Relaxed structures: Fd-3m Si(110) on I41/a BaAu2O4(112)

3 cells of Si(110) on 1 of BaAu2O4(112), with [1-1-2] along [11-1]; the film is strained by +3.2% and −3.4% in the plane and +0.0% along its normal. The learned potential PET-MAD placed the film on the substrate, for up to three pairs of terminations. DFT then relaxed up to 6 Å on each side of the interface, with the rest of the substrate held and the rest of the film rigid, and the same atoms of each slab alone.

The interface (Au24Ba12H6O48Si72), relaxed in r2SCAN+rVV10:
162
Lattice="6.8618 0 0 0 9.0873 0 0 0 57.6" pbc="T T F"
O 0.055 6.757 6.889
Au 1.648 5.747 7.466
O 1.965 8.831 7.631
O 6.171 2.382 7.687
Au 0.179 8.186 8.293
O 5.023 2.078 8.409
Ba 1.943 2.261 8.41
Ba 5.506 4.827 8.443
Au 3.586 8.091 8.514
O 2.947 4.792 8.68
O 5.401 7.433 9.149
O 0.325 0.555 9.685
Au 5.377 1.225 10.217
O 0.759 3.973 10.185
Au 1.961 5.579 10.297
O 3.03 7.257 10.357
O 3.497 1.804 10.703
O 5.119 4.174 11.185
O 0.967 6.395 11.833
Ba 1.711 0.013 11.908
Au 3.401 3.416 11.898
Au 6.822 3.396 11.92
Ba 5.158 6.835 11.917
O 5.811 0.387 12.016
O 1.691 2.657 12.657
O 3.298 5.09 13.025
Au 4.909 1.136 13.632
Au 1.478 5.68 13.632
O 3.808 8.541 13.603
O 6.009 2.818 13.661
O 6.519 6.269 14.239
O 1.265 8.702 14.607
O 3.976 1.886 15.243
Ba 1.267 2.272 15.335
Ba 4.697 4.544 15.335
Au 2.982 7.951 15.335
Au 6.413 7.951 15.335
O 1.988 4.929 15.426
O 4.699 7.201 16.062
O 6.306 0.546 16.43
Au 4.486 1.136 17.037
O 6.817 3.997 17.008
Au 1.056 5.68 17.037
O 2.156 7.362 17.066
O 2.666 1.726 17.644
O 4.273 4.158 18.012
O 0.123 6.43 18.648
Ba 0.844 0 18.739
Au 2.56 3.408 18.739
Au 5.991 3.408 18.739
Ba 4.275 6.816 18.739
O 4.997 0.386 18.831
O 0.846 2.657 19.467
O 2.453 5.09 19.835
Au 4.064 1.136 20.442
Au 0.633 5.68 20.442
O 2.964 8.541 20.413
O 5.165 2.818 20.471
O 5.675 6.269 21.049
O 0.42 8.702 21.417
O 3.173 1.894 22.096
Au 2.126 7.969 22.126
Au 5.578 7.953 22.114
Ba 0.511 2.313 22.171
Ba 3.965 4.51 22.194
O 1.203 4.997 22.252
O 3.848 7.214 22.826
O 5.535 0.583 23.124
Au 3.769 1.098 23.841
O 6.153 3.915 23.784
Au 0.21 5.642 23.827
O 1.206 7.43 23.828
O 2.021 1.665 24.688
O 3.566 4.377 24.8
O 4.404 0.087 25.441
Ba 3.167 6.76 25.35
Ba 0.081 0.069 25.508
O 6.084 6.407 25.554
Au 4.989 3.591 25.952
Au 2.207 3.088 26.141
O 6.084 2.213 27.017
Si 5.857 5.632 26.967
Au 3.509 0.608 27.184
O 1.337 7.528 27.251
O 2.158 4.714 27.385
Si 0.767 4.793 28.268
Si 2.178 1.986 28.402
Si 6.8 2.59 28.435
Si 2.344 8.049 28.378
Si 4.457 6.812 28.712
Si 5.626 1.756 30.243
Si 3.493 2.784 30.201
Si 5.686 8.451 30.158
Si 3.598 5.141 30.267
Si 1.285 5.691 30.375
Si 1.155 8.005 30.38
Si 2.342 1.986 32.149
Si 0.017 2.546 32.144
Si 0.052 4.88 32.202
Si 4.639 7.963 32.209
Si 2.381 8.745 32.223
Si 4.678 5.66 32.259
Si 5.769 1.914 34.119
Si 3.5 2.628 34.119
Si 3.482 4.943 34.119
Si 1.212 5.657 34.119
Si 1.194 7.972 34.119
Si 5.787 8.686 34.119
Si 2.338 1.914 36.04
Si 0.069 2.628 36.04
Si 0.051 4.943 36.04
Si 4.643 5.657 36.04
Si 4.625 7.972 36.04
Si 2.356 8.686 36.04
Si 5.769 1.914 37.961
Si 3.5 2.628 37.961
Si 3.482 4.943 37.961
Si 1.212 5.657 37.961
Si 1.194 7.972 37.961
Si 5.787 8.686 37.961
Si 2.338 1.914 39.882
Si 0.069 2.628 39.882
Si 0.051 4.943 39.882
Si 4.643 5.657 39.882
Si 4.625 7.972 39.882
Si 2.356 8.686 39.882
Si 5.769 1.914 41.803
Si 3.5 2.628 41.803
Si 3.482 4.943 41.803
Si 1.212 5.657 41.803
Si 1.194 7.972 41.803
Si 5.787 8.686 41.803
Si 2.338 1.914 43.724
Si 0.069 2.628 43.724
Si 0.051 4.943 43.724
Si 4.643 5.657 43.724
Si 4.625 7.972 43.724
Si 2.356 8.686 43.724
Si 5.769 1.91 45.639
Si 3.503 2.624 45.639
Si 3.482 4.939 45.639
Si 1.215 5.653 45.639
Si 1.195 7.968 45.639
Si 5.79 8.682 45.639
Si 2.336 1.906 47.551
Si 0.074 2.621 47.553
Si 0.048 4.935 47.551
Si 4.649 5.65 47.553
Si 4.623 7.964 47.551
Si 2.361 8.679 47.553
Si 5.753 1.904 49.446
Si 3.518 2.616 49.448
Si 3.466 4.934 49.446
Si 1.231 5.645 49.448
Si 1.179 7.963 49.446
Si 5.805 8.675 49.448
H 2.854 2.064 50.666
H 6.417 2.455 50.668
H 0.567 5.093 50.666
H 4.129 5.484 50.668
H 5.141 8.122 50.666
H 1.842 8.514 50.668

The strained slab of Fd-3m Si(110) alone (H6Si72), relaxed in r2SCAN+rVV10:
78
Lattice="6.8618 0 0 0 9.0873 0 0 0 35.84" pbc="T T F"
Si 0.279 2.479 6.663
Si 4.854 5.508 6.662
Si 2.566 8.537 6.663
Si 2.367 1.626 7.372
Si 0.08 4.655 7.371
Si 4.654 7.684 7.372
Si 6.044 2.046 8.75
Si 3.757 5.075 8.75
Si 1.469 8.104 8.75
Si 3.792 2.748 8.807
Si 1.505 5.778 8.807
Si 6.08 8.807 8.807
Si 2.592 2.015 10.724
Si 0.313 2.725 10.703
Si 0.305 5.045 10.724
Si 4.887 5.754 10.703
Si 4.879 8.073 10.724
Si 2.6 8.783 10.703
Si 6.026 2.022 12.642
Si 3.756 2.736 12.642
Si 3.738 5.051 12.642
Si 1.469 5.765 12.642
Si 1.451 8.08 12.642
Si 6.044 8.794 12.642
Si 2.595 2.022 14.563
Si 0.325 2.736 14.563
Si 0.307 5.051 14.563
Si 4.9 5.765 14.563
Si 4.882 8.08 14.563
Si 2.613 8.794 14.563
Si 6.026 2.022 16.484
Si 3.756 2.736 16.484
Si 3.738 5.051 16.484
Si 1.469 5.765 16.484
Si 1.451 8.08 16.484
Si 6.044 8.794 16.484
Si 2.595 2.022 18.405
Si 0.325 2.736 18.405
Si 0.307 5.051 18.405
Si 4.9 5.765 18.405
Si 4.882 8.08 18.405
Si 2.613 8.794 18.405
Si 6.026 2.022 20.326
Si 3.756 2.736 20.326
Si 3.738 5.051 20.326
Si 1.469 5.765 20.326
Si 1.451 8.08 20.326
Si 6.044 8.794 20.326
Si 2.595 2.022 22.247
Si 0.325 2.736 22.247
Si 0.307 5.051 22.247
Si 4.9 5.765 22.247
Si 4.882 8.08 22.247
Si 2.613 8.794 22.247
Si 6.026 2.018 24.162
Si 3.759 2.732 24.162
Si 3.739 5.047 24.162
Si 1.472 5.761 24.162
Si 1.451 8.076 24.162
Si 6.047 8.79 24.162
Si 2.592 2.014 26.074
Si 0.331 2.728 26.076
Si 0.305 5.043 26.074
Si 4.905 5.758 26.076
Si 4.88 8.072 26.074
Si 2.618 8.787 26.076
Si 6.01 2.012 27.97
Si 3.775 2.724 27.971
Si 3.722 5.041 27.97
Si 1.488 5.753 27.971
Si 1.435 8.07 27.97
Si 6.062 8.782 27.971
H 3.111 2.171 29.189
H 6.673 2.563 29.191
H 0.824 5.2 29.189
H 4.386 5.592 29.191
H 5.398 8.23 29.189
H 2.099 8.621 29.191
